Relaxed surfaces of Ca6N3IBr2 (P-3m1)

Miller indices refer to the conventional cell with roughly a = 3.8 Å, c = 21.2 Å. A slab's termination, or an adsorbate's site, needn't be the most stable one. Unless it was free, the lattice is the bulk crystal's, which may come from another functional.

A (0001) slab (4 Br, 12 Ca, 2 I and 6 N atoms), relaxed in r2SCAN:
24
Lattice="3.7381 0 0 0 6.4745 0 0 0 35.9949" pbc="T T F"
I 0 0.072 7.626
Ca 1.869 5.467 9.919
Ca 0 2.098 10.01
N 0 4.301 11.139
N 1.869 1.091 11.208
Ca 1.869 3.256 12.356
Ca 0 6.458 12.393
Br 0 2.162 14.584
Br 1.869 5.392 14.583
Ca 1.869 1.083 16.789
Ca 0 4.313 16.795
N 0 0 17.995
N 1.869 3.237 18
Ca 0 2.154 19.206
Ca 1.869 5.399 19.2
Br 1.869 1.076 21.411
Br 0 4.32 21.412
Ca 1.869 3.254 23.602
Ca 0 6.456 23.639
N 0 2.146 24.787
N 1.869 5.411 24.856
Ca 1.869 1.139 25.985
Ca 0 4.245 26.076
I 1.869 3.165 28.369

A (0001) slab (2 Br, 6 Ca, 1 I and 3 N atoms), relaxed in r2SCAN with the first 6 atoms held:
12
Lattice="3.7381 0 0 -1.869 3.2373 0 0 0 33.538" pbc="T T F"
Br 0 2.158 12.127
Ca 1.869 1.079 14.335
N 0 0 15.54
Ca 0 2.158 16.746
Br 1.869 1.079 18.953
Ca 0 0 21.161
Ca 0 2.158 7.558
N 1.869 1.079 8.723
Ca 0 0 9.98
N 0 2.158 22.299
Ca 1.869 1.079 23.617
I 0 0 25.958
